Relaxed structures from a DFT study of Co at the (11-24)[1-100] symmetric tilt grain boundary in hcp Ru

They can include metastable forms and reference structures, such as a clean host or a free molecule. Learned potentials proposed many of the starting structures, and made any amorphous part.

A bicrystal and its third vector (CoRu119, net moment 1.7 μB), relaxed in r2SCAN:
120
Lattice="4.6836 -6.8859 0.0014 4.6836 6.8859 -0.0002 0.0032 -0.0029 25.7288" pbc="T T T"
Ru 4.288 -2.728 -0.001
Ru 2.736 0.715 0
Ru 7.419 0.714 0.001
Ru 4.29 4.157 0.001
Ru 5.077 -5.179 1.163
Ru 1.95 -1.737 1.163
Ru 6.633 -1.738 1.163
Ru 5.075 1.706 1.162
Ru 4.275 -0.719 1.781
Ru 2.75 2.724 1.781
Ru 7.434 2.724 1.783
Ru 4.276 6.167 1.78
Ru 5.043 -3.054 2.619
Ru 1.982 0.39 2.616
Ru 6.665 0.389 2.616
Ru 5.042 3.833 2.617
Ru 4.255 -5.438 3.558
Ru 2.77 -1.998 3.561
Ru 7.455 -1.994 3.56
Ru 4.255 1.446 3.561
Ru 5.072 -0.931 4.336
Ru 1.954 2.512 4.337
Ru 6.636 2.512 4.336
Ru 5.072 5.955 4.335
Ru 4.302 -3.317 5.191
Ru 2.724 0.127 5.191
Ru 7.409 0.124 5.192
Ru 4.301 3.567 5.194
Ru 5.08 -5.688 6.009
Ru 1.948 -2.245 6.008
Ru 6.629 -2.246 6.008
Ru 5.079 1.197 6.009
Ru 4.289 -1.199 6.878
Ru 2.736 2.246 6.877
Ru 7.421 2.247 6.876
Ru 4.288 5.688 6.874
Ru 5.067 -3.574 7.694
Ru 1.959 -0.127 7.696
Ru 6.646 -0.125 7.693
Ru 5.064 3.316 7.693
Ru 4.294 -5.962 8.554
Ru 2.733 -2.508 8.557
Ru 7.416 -2.519 8.555
Ru 4.296 0.925 8.555
Ru 5.121 -1.451 9.321
Ru 1.924 1.999 9.339
Ru 6.592 2.003 9.324
Ru 5.112 5.433 9.319
Ru 4.332 -3.835 10.265
Ru 2.704 -0.387 10.254
Ru 7.38 -0.373 10.265
Ru 4.299 3.051 10.259
Ru 5.097 -6.169 11.107
Ru 1.929 -2.722 11.104
Ru 6.628 -2.729 11.094
Ru 5.079 0.718 11.109
Ru 4.289 -1.707 11.704
Co 2.719 1.73 11.658
Ru 7.416 1.746 11.711
Ru 4.285 5.177 11.702
Ru 5.107 -4.166 12.863
Ru 1.956 -0.69 12.872
Ru 6.634 -0.716 12.865
Ru 5.05 2.728 12.868
Ru 4.292 -1.71 14.02
Ru 2.728 1.734 13.959
Ru 7.42 1.738 14.02
Ru 4.298 5.175 14.019
Ru 5.096 -6.17 14.618
Ru 1.935 -2.727 14.621
Ru 6.627 -2.733 14.622
Ru 5.095 0.714 14.62
Ru 4.329 -3.834 15.469
Ru 2.702 -0.384 15.463
Ru 7.386 -0.394 15.468
Ru 4.32 3.037 15.457
Ru 5.119 -1.454 16.411
Ru 1.926 1.989 16.38
Ru 6.6 1.992 16.411
Ru 5.116 5.431 16.41
Ru 4.3 -5.962 17.18
Ru 2.735 -2.517 17.181
Ru 7.42 -2.518 17.181
Ru 4.303 0.925 17.179
Ru 5.076 -3.58 18.03
Ru 1.965 -0.131 18.032
Ru 6.65 -0.132 18.038
Ru 5.069 3.312 18.034
Ru 2.741 2.24 18.844
Ru 4.294 -1.202 18.853
Ru 7.427 2.241 18.853
Ru 4.293 5.684 18.853
Ru 5.086 -5.693 19.724
Ru 1.952 -2.25 19.723
Ru 6.636 -2.25 19.725
Ru 5.085 1.192 19.724
Ru 4.309 -3.322 20.538
Ru 2.729 0.121 20.538
Ru 7.413 0.122 20.541
Ru 4.307 3.564 20.538
Ru 5.078 -0.936 21.395
Ru 1.959 2.507 21.392
Ru 6.643 2.506 21.394
Ru 5.079 5.949 21.394
Ru 4.261 -5.444 22.169
Ru 2.777 -2.002 22.169
Ru 7.461 -2.002 22.17
Ru 4.26 1.442 22.169
Ru 5.049 -3.059 23.114
Ru 1.989 0.384 23.113
Ru 6.672 0.383 23.112
Ru 5.048 3.827 23.113
Ru 4.282 -0.724 23.949
Ru 2.756 2.719 23.948
Ru 7.439 2.72 23.951
Ru 4.282 6.162 23.95
Ru 5.081 -5.185 24.568
Ru 1.956 -1.742 24.568
Ru 6.64 -1.744 24.568
Ru 5.082 1.7 24.567

A bicrystal and its third vector (CoRu59, net moment 1.8 μB), relaxed in r2SCAN:
60
Lattice="4.6836 0 0 0 6.8859 -0.0015 0.0001 -0.0055 25.6801" pbc="T T T"
Ru 2.737 0.714 0.003
Ru 4.291 4.158 0.001
Ru 0.395 1.707 1.164
Ru 1.952 5.149 1.164
Ru 2.752 2.724 1.786
Ru 4.278 6.169 1.782
Ru 1.984 0.389 2.618
Ru 0.36 3.833 2.62
Ru 4.258 1.448 3.56
Ru 2.773 4.892 3.561
Ru 1.955 2.514 4.338
Ru 0.391 5.957 4.335
Ru 2.728 0.126 5.194
Ru 4.304 3.568 5.195
Ru 0.398 1.199 6.011
Ru 1.95 4.644 6.009
Ru 2.738 2.25 6.875
Ru 4.291 5.689 6.876
Ru 0.384 3.314 7.692
Ru 1.964 6.764 7.695
Ru 4.298 0.922 8.559
Ru 2.737 4.373 8.561
Ru 1.922 2.008 9.337
Ru 0.439 5.431 9.315
Ru 4.308 3.053 10.252
Ru 2.702 6.519 10.25
Ru 0.401 0.72 11.109
Ru 1.941 4.159 11.096
Co 2.721 1.742 11.642
Ru 4.285 5.178 11.682
Ru 0.386 2.717 12.838
Ru 1.955 6.196 12.851
Ru 2.717 1.737 13.929
Ru 4.287 5.172 13.99
Ru 0.403 0.713 14.57
Ru 1.935 4.15 14.573
Ru 4.311 3.037 15.421
Ru 2.692 6.5 15.425
Ru 1.918 1.987 16.343
Ru 0.427 5.425 16.37
Ru 4.297 0.918 17.136
Ru 2.73 4.364 17.136
Ru 0.384 3.302 17.983
Ru 1.959 6.75 17.989
Ru 2.736 2.236 18.802
Ru 4.288 5.68 18.811
Ru 0.396 1.187 19.679
Ru 1.946 4.632 19.678
Ru 2.724 0.117 20.495
Ru 4.302 3.559 20.492
Ru 1.954 2.501 21.347
Ru 0.389 5.944 21.348
Ru 4.255 1.437 22.123
Ru 2.771 4.878 22.122
Ru 1.983 0.378 23.067
Ru 0.36 3.821 23.067
Ru 2.749 2.714 23.905
Ru 4.276 6.157 23.903
Ru 0.391 1.694 24.521
Ru 1.951 5.137 24.52
